Relaxed structures: LaPt on amorphous ZrO2

The learned potential PET-MAD made the oxide and the electrode by melting and quenching. DFT then relaxed the atoms toward forces of 0.1 eV/Å.

A periodic stack of oxide and electrode (La24O84Pt23Zr42), relaxed in r2SCAN:
173
Lattice="10.5 0 0 0 10.5 0 0 0 25.6632" pbc="T T T"
Zr 4.06 9.189 0.131
Zr 3.02 2.752 0.262
Zr 1.232 6.184 0.3
Zr 9.672 9.443 0.345
O 8.328 7.65 0.445
O 2.889 0.222 0.588
Zr 10.08 2.407 0.797
Zr 6.816 1.03 0.865
O 0.99 4.069 0.926
O 5.096 2.641 1.25
O 5.294 7.873 1.228
O 7.952 2.769 1.323
O 0.37 7.808 1.286
O 0.244 0.413 1.397
O 7.827 9.841 1.52
Zr 6.621 4.251 1.773
O 4.873 5.466 1.768
Zr 7.215 7.973 2.13
O 2.534 2.302 2.214
O 2.28 6.031 2.218
O 3.017 8.738 2.178
Zr 2.024 0.091 2.468
O 7.699 5.883 2.454
O 5.983 0.781 2.788
O 10.302 2.682 2.852
Zr 4.077 7.074 2.888
Zr 1.39 4.043 3.05
O 0.022 5.595 3.222
Zr 4.496 2.36 3.282
Zr 1.07 7.433 3.258
O 6.169 3.66 3.627
O 0.761 9.453 3.666
O 5.764 7.574 3.831
O 8.416 8.107 3.769
O 8.794 0.519 3.969
O 3.328 4.021 3.955
O 3.205 0.73 4.055
Zr 8.774 6.052 4.185
O 2.746 7.374 4.504
Zr 6.838 0.53 4.621
Zr 9.695 2.232 4.812
O 0.961 3.402 5.023
O 8.821 4.184 5.117
O 10.439 7.285 5.136
Zr 9.764 9.406 5.12
O 5.243 1.933 5.193
O 5.363 9.762 5.378
O 7.745 2.009 5.712
O 7.349 6.142 5.701
Zr 6.431 7.992 5.832
Zr 2.926 4.001 5.942
Zr 6.7 3.858 5.961
O 7.833 9.492 6.029
Zr 3.852 0.531 6.063
O 10.236 0.713 6.131
O 4.839 4.661 6.341
O 1.872 5.553 6.465
Zr 1.814 7.724 6.469
O 2.752 2.137 6.791
O 2.896 9.448 6.975
La 10.126 5.055 7.168
O 5.692 7.725 7.615
La 7.973 0.893 7.858
La 0.802 10.376 8.196
Pt 5.432 1.849 8.282
Pt 7.592 3.958 8.564
La 5.155 5.546 8.671
Pt 0.411 7.376 8.784
Pt 10.148 2.528 9.088
La 2.786 2.675 9.185
La 4.581 9.323 9.197
Pt 2.466 5.629 9.813
La 8.071 7.541 10.18
Pt 8.702 10.445 10.496
La 10.118 4.779 10.709
Pt 2.722 0.296 10.753
La 6.547 2.097 11.045
Pt 4.755 7.318 11.19
Pt 6.802 4.987 11.378
La 1.538 7.992 11.501
La 0.369 1.318 11.746
Pt 6.464 9.504 11.839
La 3.556 4.643 12.401
Pt 9.299 6.584 12.811
Pt 0.631 3.897 13.275
La 4.143 0.054 13.507
La 8.974 9.294 13.636
La 6.225 6.92 13.708
Pt 3.235 7.577 13.751
Pt 6.751 1.175 13.869
Pt 1.382 9.667 14.015
La 8.213 3.726 14.063
Pt 5.4 3.263 15.074
La 0.836 1.71 15.195
Pt 3.86 5.379 15.214
La 0.836 6.374 15.153
Pt 6.246 9.276 15.379
Pt 8.555 6.029 15.708
Pt 8.636 0.628 15.849
Pt 3.036 0.707 16.669
La 3.687 8.123 16.701
Pt 10.427 4.077 16.843
Pt 0.76 9.124 16.797
La 6.017 1.236 17.101
La 6.347 5.085 17.291
La 8.414 8.341 17.384
La 3.03 3.659 17.457
O 4.303 6.137 18.223
La 9.993 1.068 18.372
O 5.459 3.294 18.621
Zr 3.195 0.162 19.147
O 5.232 0.083 19.217
O 8.062 4.832 19.199
Zr 10.26 5.149 19.24
O 7.713 1.387 19.254
O 9.46 7.086 19.261
O 7.109 8.304 19.439
O 2.93 8.577 19.396
O 1.463 6.342 19.513
Zr 0.689 8.392 19.508
O 2.992 2.277 19.777
O 1.24 0.233 19.895
Zr 3.54 6.671 19.955
O 9.37 9.654 20.003
O 10.048 2.934 20.084
Zr 7.959 3.109 20.356
Zr 6.872 10.247 20.364
Zr 4.763 3.193 20.491
Zr 7.672 6.642 20.535
O 3.49 4.773 20.775
O 5.425 7.071 20.921
Zr 1.359 1.976 21.134
O 6.455 4.465 21.133
O 5.974 1.726 21.24
O 9.57 5.482 21.262
O 0.757 8.448 21.696
O 8.122 0.512 21.945
O 8.08 7.996 22.013
Zr 9.585 9.496 22.028
O 2.896 1.006 22.147
O 5.579 9.762 22.051
O 1.313 3.666 22.227
O 3.046 6.979 22.186
O 8.392 3.263 22.352
Zr 4.858 7.917 22.642
O 0.18 0.888 22.681
O 4.573 3.245 22.674
Zr 3.086 4.821 22.832
Zr 5.075 1.068 23.067
Zr 10.001 4.865 23.135
Zr 6.485 4.134 23.27
O 7.896 5.607 23.284
O 4.97 5.7 23.326
Zr 8.739 1.644 23.545
Zr 1.571 7.721 23.608
O 1.463 5.55 23.825
O 3.457 9.326 23.763
Zr 1.973 0.519 23.964
O 6.685 2.095 24.026
O 10.034 6.804 24.094
Zr 8.024 7.448 24.123
O 8.839 9.347 24.081
O 3.712 1.66 24.426
O 5.899 7.733 24.387
O 9.573 3.342 24.543
O 0.866 9.407 24.605
O 1.267 1.988 25.129
O 3.436 4.532 25.087
O 3.036 7.269 25.29
O 5.591 10.469 25.311
O 6.421 4.775 25.355
Zr 4.851 6.053 25.446
O 8.823 0.946 25.473

A periodic stack of oxide and electrode (La24O84Pt23Zr42), relaxed in r2SCAN:
173
Lattice="10.5 0 0 0 10.5 0 0 0 25.5982" pbc="T T T"
O 5.568 9.414 0.089
O 3.406 1.835 0.373
O 10.456 7.596 0.615
O 10.452 5.179 0.675
Zr 9.184 3.481 0.759
Zr 1.746 4.171 0.847
Zr 8.903 8.96 0.799
O 2.687 6.181 0.936
O 7.984 5.086 1.388
O 7.943 0.034 1.538
O 0.421 2.655 1.522
O 5.721 1.242 1.559
Zr 1.58 8.494 1.626
O 5.531 4.896 1.652
O 0.187 9.99 1.744
O 3.336 10.11 1.949
O 8.105 2.682 2.344
Zr 3.95 1.808 2.418
O 3.18 3.755 2.35
O 8.391 7.8 2.376
Zr 9.999 6.31 2.508
Zr 3.996 5.978 2.559
O 5.18 7.604 2.583
O 1.108 5.119 2.908
Zr 0.148 1.161 3.018
Zr 6.958 4.309 3.03
O 2.698 7.7 3.225
Zr 7.027 0.976 3.303
O 2.102 1.688 3.478
O 5.681 2.754 3.653
Zr 4.229 9.142 3.737
O 6.381 9.592 3.719
Zr 6.945 7.588 3.798
O 8.914 0.757 3.943
O 8.623 5.246 3.894
Zr 1.954 3.754 4.222
O 4.333 0.679 4.284
O 6.065 5.716 4.255
O 3.38 5.493 4.43
O 0.01 2.944 4.507
O 10.388 6.851 4.743
O 0.546 0.274 4.885
Zr 1.862 7.016 5.145
O 5.212 7.984 5.263
O 2.801 9.128 5.274
O 6.955 1.229 5.48
O 7.938 7.951 5.476
Zr 2.393 0.65 5.588
O 3.179 2.792 5.574
Zr 9.739 4.77 5.556
Zr 5.191 2.256 5.794
O 1.26 4.895 5.839
Zr 9.446 1.387 5.891
Zr 5.009 6.112 6.149
O 8.638 3.266 6.414
O 5.437 4.099 6.618
La 6.528 9.606 6.577
Zr 9.523 7.984 6.743
O 3.153 6.433 6.795
O 1.002 7.954 6.798
O 8.961 10.156 6.863
O 9.303 5.886 7.219
Pt 4.049 0.856 7.827
Pt 1.173 1.529 7.874
La 2.725 3.917 7.902
La 7.278 4.26 8.202
La 2.852 8.346 8.195
Pt 6.127 7.056 8.397
Pt 8.284 8.397 9.154
La 9.38 0.523 9.347
La 10.091 5.895 9.656
La 5.615 0.267 10.151
Pt 0.601 8.586 10.217
Pt 1.06 3.348 10.304
Pt 6.683 2.924 10.602
Pt 2.206 5.947 10.675
La 2.202 0.769 10.808
La 4.976 5.94 10.891
Pt 3.917 3.113 10.957
Pt 3.467 8.585 11.068
Pt 7.751 5.41 11.388
La 8.394 8.284 11.973
Pt 10.27 0.003 12.229
La 9.238 2.85 12.216
Pt 7.272 0.406 12.556
Pt 10.252 5.565 12.977
La 1.567 7.74 13.107
La 2.133 3.942 13.382
La 5.605 2.579 13.604
La 4.755 9.61 13.555
La 7.293 5.714 14.282
Pt 9.548 7.895 14.721
Pt 4.812 7.051 14.932
La 0.226 0.269 14.967
Pt 10.107 3.218 15.03
Pt 7.502 1.006 15.294
Pt 3.333 0.915 15.388
Pt 4.731 4.193 15.872
Pt 7.467 3.741 16.151
La 7.316 8.886 16.271
La 10.352 5.664 16.434
Pt 2.701 5.774 16.421
La 3.377 8.654 16.8
La 2.115 2.845 17.192
La 9.201 1.892 17.533
La 5.383 1.525 17.581
Pt 1.103 10.403 17.876
O 5.642 9.572 18.02
La 6.264 5.38 18.33
O 8.104 8.522 18.484
O 0.58 4.475 18.618
O 3.228 7.773 18.945
O 3.454 2.558 19.087
Zr 2.147 6.102 19.166
Zr 9.802 9.155 19.349
O 9.059 2.572 19.723
O 6.027 3.457 19.746
O 8.436 5.472 19.663
O 0.574 7.514 19.69
Zr 6.562 9.223 19.761
O 3.963 5.401 20.109
Zr 2.44 9.327 20.1
O 6.26 7.101 20.216
O 5.875 0.668 20.301
Zr 9.974 4.275 20.293
O 8.395 10.406 20.411
Zr 4.162 3.402 20.619
Zr 7.346 2.113 20.718
O 4.582 9.043 20.742
O 1.258 5.338 21.044
O 3.007 0.521 21.082
O 8.886 8.01 21.212
O 0.586 9.716 21.272
Zr 7.842 6.237 21.449
Zr 4.503 7.069 21.531
O 2.467 7.76 21.521
O 8.085 3.893 21.786
O 0.255 3.005 21.877
Zr 0.48 7.455 21.888
Zr 4.859 0.168 22.087
O 5.147 2.283 22.12
Zr 1.424 1.151 22.291
O 2.787 3.01 22.334
O 9.7 5.796 22.424
O 6.663 9.406 22.358
Zr 8.816 9.902 22.515
O 7.844 1.371 22.562
O 3.593 5.724 22.806
O 6.325 6.553 22.769
Zr 1.543 4.507 22.95
O 10.199 0.812 23.24
Zr 9.105 2.858 23.296
O 4.35 8.393 23.373
O 9.913 8.288 23.506
O 2.814 0.694 23.671
O 1.249 6.415 23.81
Zr 4.135 2.681 24.064
O 5.234 0.819 24.183
Zr 6.315 8.266 24.161
O 0.353 3.544 24.403
O 8.444 4.592 24.536
Zr 3.261 6.809 24.544
Zr 9.721 6.381 24.572
O 7.964 9.746 24.604
O 5.762 3.558 24.739
O 2.865 4.271 24.732
O 8.417 2.059 25.146
O 5.179 6.682 25.207
O 7.862 7.193 25.177
Zr 6.567 5.258 25.443
O 2.53 8.618 25.352
Zr 3.737 10.266 25.435
Zr 6.864 0.795 25.523

A periodic stack of oxide and electrode (La24O84Pt23Zr42), relaxed in r2SCAN:
173
Lattice="10.5 0 0 0 10.5 0 0 0 25.7558" pbc="T T T"
O 2.637 2.244 0.098
Zr 7.296 9.405 0.176
Zr 7.217 2.096 0.27
Zr 3.899 3.999 0.318
O 9.075 3.372 0.388
O 5.527 5.24 0.366
O 1.441 8.146 0.632
O 8.424 0.618 0.937
O 0.671 0.811 0.921
O 2.581 5.446 0.945
O 9.398 8.878 0.92
O 5.89 0.257 1.103
O 3.266 10.448 1.458
Zr 5.813 6.819 1.617
O 7.931 5.68 1.671
O 0.916 3.317 1.777
O 4.389 8.171 1.777
O 0.055 5.85 1.861
O 6.973 3.02 2.061
O 7.026 8.505 2.088
Zr 2.293 1.71 2.211
Zr 9.112 7.332 2.247
Zr 9.802 0.067 2.436
O 3.753 3.491 2.376
Zr 2.293 8.69 2.39
Zr 9.153 3.848 2.514
Zr 1.834 4.972 2.902
Zr 5.292 9.88 2.962
O 1.413 0.023 3.207
O 0.104 8.518 3.164
O 9.651 1.991 3.299
O 5.614 6.055 3.444
O 2.286 6.922 3.417
O 4.081 1.217 3.497
Zr 5.601 2.682 3.526
O 6.474 0.909 3.995
O 3.649 9.259 3.987
O 0.09 4.403 4.062
O 8.369 7.071 4.148
O 8.919 10.12 4.231
O 1.896 2.286 4.313
O 8.056 4.117 4.282
O 6.192 8.919 4.694
Zr 2.609 0.3 4.939
O 2.672 4.951 4.885
Zr 6.228 6.94 5.054
Zr 9.337 5.605 5.238
Zr 10.338 8.956 5.24
Zr 10.339 2.405 5.321
O 5.422 3.34 5.419
O 0.349 6.914 5.516
Zr 2.563 6.95 5.582
Zr 7.396 10.363 5.612
O 1.943 8.972 5.778
O 0.519 0.48 5.853
Zr 3.111 3.279 5.972
O 8.324 1.72 6.231
O 4.508 6.803 6.176
O 7.44 5.863 6.342
O 8.739 8.935 6.447
Zr 7.325 3.649 6.499
O 3.405 1.226 6.551
O 9.436 4.029 6.576
O 1.235 3.058 6.663
O 3.571 3.918 7.767
La 1.915 9.992 8.105
Pt 6.25 9.959 8.21
Pt 1.3 7.065 8.261
La 8.227 7.549 8.307
La 0.65 4.205 8.611
La 4.388 5.925 8.631
La 8.546 1.155 8.726
La 4.709 1.988 8.826
Pt 6.947 3.781 9.068
Pt 0.743 1.452 9.875
Pt 9.939 9.117 9.906
Pt 6.767 6.309 10.523
Pt 3.679 10.24 10.72
Pt 4.989 4.111 11.04
Pt 2.347 5.052 10.959
La 1.963 7.849 10.957
La 6.469 9.342 11.298
Pt 0.047 3.481 11.749
La 9.287 6.154 11.901
La 2.764 2.291 12.054
La 10.129 0.118 12.336
La 7.159 2.906 12.547
La 5.665 6.235 13.28
Pt 0.618 8.056 13.621
La 2.058 5.53 13.763
La 3.313 9.734 13.85
Pt 7.87 0.583 14.039
Pt 4.566 3.566 13.959
Pt 6.022 9.004 14.435
Pt 8.057 5.302 14.481
La 10.198 3.013 14.583
Pt 2.574 2.037 15.046
Pt 0.625 10.434 15.106
La 8.675 8.575 15.463
Pt 4.055 7.141 15.583
Pt 10.47 5.794 15.7
La 5.788 1.597 16.136
Pt 6.004 4.468 16.223
Pt 4.327 9.661 16.613
Pt 9.062 1.392 16.656
La 3.09 4.681 16.931
La 1.574 8.012 16.968
La 1.608 1.082 17.635
La 8.673 4.255 17.637
La 6.01 6.819 17.947
Pt 9.176 7.179 18.037
O 1.841 6.157 18.68
O 1.484 9.604 18.784
O 5.56 1.491 18.91
O 4.299 4.94 19.148
Zr 4.89 9.91 19.089
O 6.757 9.232 19.244
La 8.011 0.883 19.277
O 4.311 7.89 19.416
O 7.407 3.503 19.674
Zr 5.413 3.356 19.81
O 9.843 4.298 19.904
O 1.898 1.865 20.014
Zr 0.188 6.247 20.007
Zr 3.205 6.445 20.131
Zr 8.139 8.108 20.393
Zr 0.425 9.452 20.44
O 6.645 6.415 20.529
O 9.93 0.96 20.922
Zr 0.376 2.899 21.016
O 4.363 10.337 21.011
O 1.606 7.604 21.091
O 1.482 4.841 21.183
Zr 8.167 4.632 21.342
O 4.409 2.637 21.393
O 7.118 0.498 21.596
O 9.311 6.452 21.648
Zr 2.938 1.218 21.673
O 6.243 4.147 21.886
O 3.947 5.667 21.865
O 9.331 9.126 21.882
O 1.737 10.084 21.991
O 9.137 3.087 22.227
Zr 5.776 6.508 22.306
O 6.99 8.262 22.418
O 1.724 2.642 22.602
O 4.38 8.158 22.604
Zr 5.67 9.895 22.63
Zr 8.837 0.628 22.772
Zr 2.446 4.644 22.956
Zr 2.361 8.402 23.043
Zr 5.608 2.744 23.321
O 7.483 5.884 23.314
O 4.357 0.996 23.359
Zr 8.877 7.588 23.401
O 2.382 6.47 23.942
O 0.421 8.079 23.935
O 7.131 1.153 24.028
O 4.108 3.987 23.965
O 10.315 1.115 24.22
O 8.72 9.511 24.305
O 7.03 3.625 24.549
O 1.145 4.335 24.638
O 2.446 9.812 24.565
O 5.541 9.546 24.674
O 9.524 6.196 24.938
Zr 0.311 9.742 25.254
Zr 7.714 5.305 25.366
Zr 4.146 0.38 25.451
Zr 0.5 2.613 25.492
Zr 1.009 6.346 25.511
O 7.103 7.373 25.494
O 5.159 2.275 25.566

A periodic stack of oxide and electrode (La24O84Pt23Zr42), relaxed in r2SCAN:
173
Lattice="10.5 0 0 0 10.5 0 0 0 25.9058" pbc="T T T"
O 8.843 2.745 0.13
O 6.331 3.471 0.074
Zr 7.948 4.914 0.061
Zr 3.851 9.186 0.101
Zr 6.989 1.514 0.37
Zr 4.433 5.617 0.466
O 2.203 5.969 0.754
O 0.266 1.115 1.045
O 0.701 3.743 1.169
O 8.755 6.825 1.162
O 4.32 7.545 1.204
O 0.092 8.959 1.422
O 2.859 10.017 1.583
O 3.675 3.988 1.759
O 6.645 8.91 1.868
O 5.516 1.265 1.985
O 8.349 4.26 2.096
O 5.86 5.684 2.051
O 8.046 1.288 2.157
Zr 9.654 2.66 2.186
Zr 1.845 4.892 2.498
Zr 1.206 10.462 2.526
Zr 9.581 7.714 2.801
Zr 5.376 7.513 2.958
Zr 4.252 2.453 3.055
O 0.804 6.597 3.189
Zr 6.791 0.131 3.299
O 2.513 1.408 3.528
Zr 7.271 5.218 3.503
O 0.286 3.837 3.616
O 3.407 6.447 3.645
O 10.387 1.298 3.663
O 8.462 9.209 3.825
O 5.656 3.7 3.987
O 0.571 9.144 4.116
O 2.867 3.814 4.298
O 5.792 9.046 4.298
O 8.829 6.434 4.368
O 5.248 1.133 4.76
O 7.854 1.027 4.933
Zr 1.204 2.55 4.862
O 5.94 6.337 4.935
Zr 1.923 7.397 4.889
O 8.072 4.024 5.124
Zr 4.313 5.095 5.127
Zr 9.644 10.444 5.171
Zr 7.446 7.917 5.326
O 3.036 8.989 5.385
Zr 6.757 2.642 5.775
Zr 4.653 9.915 5.915
Zr 9.522 5.172 6.143
O 0.489 1.075 6.186
O 3.104 6.209 6.246
O 0.49 6.772 6.223
O 0.611 3.825 6.379
O 8.777 9.249 6.537
O 5.131 3.97 6.638
O 8.117 6.657 6.824
O 6.054 8.643 6.776
O 4.418 0.151 7.762
La 1.923 5.43 8.132
La 6.331 5.945 8.159
La 10.399 2.147 8.323
La 9.879 7.802 8.275
Pt 7.455 2.612 8.385
La 7.186 10.072 8.367
La 4.577 2.434 8.556
Pt 9.135 4.824 8.857
La 3.634 9.293 9.722
Pt 2.175 3.175 9.948
Pt 4.266 5.975 10.024
Pt 9.73 10.096 10.104
Pt 1.207 7.798 10.465
Pt 6.103 8.206 10.599
Pt 8.687 3.01 11.072
Pt 4.205 1.647 11.254
La 0.351 5.033 11.388
La 6.955 0.639 11.648
La 0.854 1.22 11.912
La 6.081 4.395 11.869
La 8.646 7.779 11.922
Pt 3.065 4.001 12.427
La 3.344 6.943 12.562
Pt 3.527 9.808 12.665
Pt 9.024 10.293 13.531
Pt 10.375 6.233 14.019
La 8.96 3.297 14.135
La 3.861 1.868 14.24
Pt 7.672 6.013 14.191
La 0.997 8.989 14.241
La 6.095 8.825 14.499
Pt 6.911 1.168 14.764
Pt 0.748 1.692 14.814
Pt 6.146 3.727 14.802
Pt 5.012 6.231 14.877
La 2.123 4.775 15.288
Pt 3.447 10.048 15.765
La 8.892 0.034 16.601
La 9.504 6.453 17.033
Pt 1.105 8.519 17.041
La 5.768 4.765 17.422
La 4.266 7.945 17.357
La 5.404 1.122 17.558
La 1.619 1.155 17.559
Pt 3.297 3.507 17.667
Pt 7.411 8.371 17.673
Pt 2.092 6.012 18.032
O 7.74 1.214 18.62
O 7.605 4.802 18.947
O 5.48 6.551 19.037
O 0.738 2.598 19.486
O 9.885 6.448 19.539
O 5.454 10.085 19.519
O 0.64 10.089 19.589
O 2.974 1.05 19.701
O 5.714 2.827 19.653
Zr 0.789 8.018 19.654
Zr 7.744 2.923 19.93
Zr 7.473 10.053 19.873
Zr 0.695 4.6 19.972
Zr 7.595 6.595 20.075
O 2.953 8.194 20.15
Zr 3.908 6.351 20.285
Zr 3.83 2.784 20.49
O 9.291 4.031 20.673
O 2.773 4.602 20.708
Zr 3.829 9.992 20.717
Zr 0.776 1.09 20.831
O 9.137 1.197 20.823
O 8.466 8.543 20.823
O 5.961 6.373 21.477
O 6.963 0.028 21.896
O 2.078 2.435 21.89
O 0.665 7.993 21.925
O 4.459 1.026 21.983
O 7.384 3.014 22.009
O 0.639 4.875 22.068
O 2.098 10.264 22.077
O 8.548 6.359 22.151
O 4.419 3.681 22.306
O 3.498 6.534 22.332
O 4.601 8.808 22.314
Zr 9.306 8.166 22.635
Zr 8.463 1.199 22.743
Zr 9.108 4.471 22.657
Zr 2.521 4.714 22.862
Zr 2.506 8.287 23.157
O 9.644 10.158 23.314
O 9.788 2.644 23.431
Zr 5.515 6.899 23.396
Zr 2.807 1.428 23.512
Zr 5.558 10.373 23.466
Zr 5.816 3.339 23.736
O 6.851 8.492 23.786
O 7.453 4.634 23.97
O 1.636 6.345 23.95
O 6.997 1.457 24.158
O 3.49 10.04 24.182
O 4.584 1.821 24.446
O 2.106 3.377 24.376
O 4.627 5.036 24.405
O 1.098 0.972 24.612
O 4.008 7.595 24.625
O 9.444 7.991 24.806
O 9.868 5.054 24.962
O 1.497 8.641 25.03
Zr 0.355 2.807 25.247
Zr 10.38 9.981 25.414
O 6.491 6.517 25.506
Zr 0.613 6.694 25.515
O 5.727 9.982 25.596
O 8.381 10.267 25.83
Zr 7.423 8.427 25.855

A periodic stack of oxide and electrode (La24O84Pt23Zr42), relaxed in r2SCAN:
173
Lattice="10.5 0 0 0 10.5 0 0 0 26.1493" pbc="T T T"
Zr 1.713 7.842 0.112
O 10.27 8.487 0.174
Zr 9.51 10.418 0.234
Zr 1.773 2.466 0.282
Zr 9.288 6.403 0.36
Zr 7.571 3.063 0.553
O 2.835 4.173 0.611
O 0.691 6.232 0.992
O 0.674 0.771 1.06
O 5.659 9.995 1.051
O 3.233 6.58 1.195
O 3.235 1.386 1.284
O 8.274 4.873 1.313
O 2.698 9.111 1.323
O 5.777 7.357 1.392
O 5.596 4.569 1.473
O 5.957 1.976 1.698
O 0.661 3.462 1.711
O 8.45 9.876 1.924
O 8.534 7.266 2.016
O 8.471 2.112 2.229
Zr 1.885 5.111 2.287
Zr 2.026 0.299 2.624
Zr 6.809 0.313 2.61
Zr 6.895 6.052 2.61
Zr 4.043 7.972 2.585
Zr 5.167 3.192 3.284
O 3.273 4.067 3.336
O 0.502 9.362 3.343
Zr 10.015 2.812 3.369
Zr 9.196 8.492 3.508
O 5.567 9.365 3.581
O 2.538 6.898 3.673
O 3.746 1.56 3.756
O 1.192 1.777 3.839
O 5.127 6.666 3.801
O 6.844 4.343 3.906
O 0.352 4.653 3.906
O 3.022 9.534 3.877
O 6.234 1.419 4.275
O 7.652 7.089 4.282
O 8.01 9.714 4.613
Zr 4.46 0.11 5.013
O 10.283 7.391 5.018
O 9.282 1.886 5.11
Zr 2.679 2.895 5.114
Zr 1.628 8.392 5.095
Zr 6.283 8.157 5.279
O 4.745 3.6 5.382
Zr 3.699 6.273 5.464
Zr 0.23 5.457 5.837
O 4.096 8.43 5.818
Zr 7.63 0.961 5.874
O 2.364 4.843 5.859
Zr 6.867 4.56 5.977
O 8.748 5.133 6.193
O 5.747 6.294 6.305
O 1 10.011 6.287
O 5.97 10.26 6.335
O 3.343 1.254 6.371
O 0.975 3.015 6.385
O 7.004 2.674 6.79
Zr 0.181 1.234 6.852
O 8.858 0.304 7.394
La 9.236 8.283 7.411
Pt 1.527 7.153 7.781
La 5.029 2.102 7.995
La 2.641 9.723 8.209
La 2.123 4.279 8.371
La 5.421 7.303 8.593
Pt 10.234 5.505 9.287
Pt 1.07 1.4 9.389
Pt 5.058 4.446 9.65
La 8.72 0.637 9.937
Pt 5.61 10.381 9.851
Pt 7.991 8.099 9.966
Pt 2.938 2.844 10.771
La 7.607 5.323 10.767
Pt 3.769 8.375 10.82
La 0.833 7.494 11.015
La 5.544 2.053 11.644
La 0.401 3.882 11.777
La 2.438 0.099 12.091
Pt 9.296 9.208 12.121
La 3.941 5.655 12.182
Pt 8.214 2.993 12.299
La 6.336 9.033 12.517
Pt 1.388 5.896 13.741
Pt 0.748 9.167 13.995
Pt 4.592 0.6 14.126
La 9.39 1.073 14.126
Pt 6.062 6.597 14.07
La 9.007 6.733 14.116
La 2.549 2.732 14.655
La 6.428 3.702 14.823
Pt 9.94 3.861 14.774
La 3.462 8.215 14.784
Pt 3.681 5.218 15.344
Pt 6.908 0.741 15.507
Pt 8.718 9.315 15.87
Pt 0.492 7.564 16.194
Pt 5.996 8.446 16.319
Pt 7.99 4.98 16.692
Pt 0.712 2.353 16.866
La 0.988 10.111 17.053
Pt 3.482 3.121 17.388
La 1.178 5.257 17.466
La 5.165 0.502 17.587
La 8.483 2.385 17.709
La 5.009 6.024 17.787
La 8.409 7.449 17.935
O 2.333 10.456 19.132
Zr 1.871 2.083 19.43
O 10.07 6.155 19.45
O 2.861 7.019 19.398
O 6.914 1.21 19.457
O 6.49 6.788 19.847
O 1.647 4.197 19.899
O 10.232 2.231 20.04
O 8.283 3.733 20.063
O 4.736 4.862 20.117
O 8.457 8.609 20.204
O 4.931 9.68 20.192
Zr 2.938 8.878 20.316
Zr 10.187 4.386 20.621
Zr 6.719 4.895 20.709
Zr 3.053 5.547 20.871
Zr 6.562 8.526 20.85
Zr 8.264 1.702 20.968
O 3.31 1.943 21.001
Zr 9.977 7.48 21.04
O 0.959 8.864 20.956
Zr 5.206 1.176 21.054
O 6.319 2.869 21.397
O 8.629 5.893 21.695
O 6.925 0.019 21.838
O 0.926 6.086 21.807
O 3.815 7.24 21.881
O 9.541 0.444 22.048
O 3.01 9.657 22.28
O 10.29 3.786 22.534
O 2.712 4.356 22.572
O 6.329 5.127 22.671
O 1.29 1.364 22.829
O 7.019 8.043 22.8
Zr 0.953 9.863 22.831
O 9.739 8.386 22.924
O 4.872 1.633 23.05
O 8.084 2.245 23.07
Zr 2.993 2.424 23.142
Zr 8.277 9.767 23.274
Zr 6.228 3.205 23.608
Zr 7.863 6.097 23.644
Zr 1.083 5.189 23.658
Zr 3.653 8.139 23.706
Zr 9.982 2.124 23.764
O 10.108 0.074 24.399
O 9.811 5.817 24.515
O 1.887 8.906 24.456
O 1.109 3.315 24.643
O 4.499 3.948 24.556
O 2.407 6.458 24.675
O 4.767 9.605 24.798
O 7.422 4.396 24.891
O 4.999 7.01 24.918
O 3.026 1.51 24.981
O 7.713 9.858 25.227
O 6.274 2.032 25.368
O 7.743 7.186 25.379
O 9.134 2.073 25.724
Zr 6.191 8.483 25.849
Zr 4.711 0.915 26
Zr 4.41 5.289 26.046
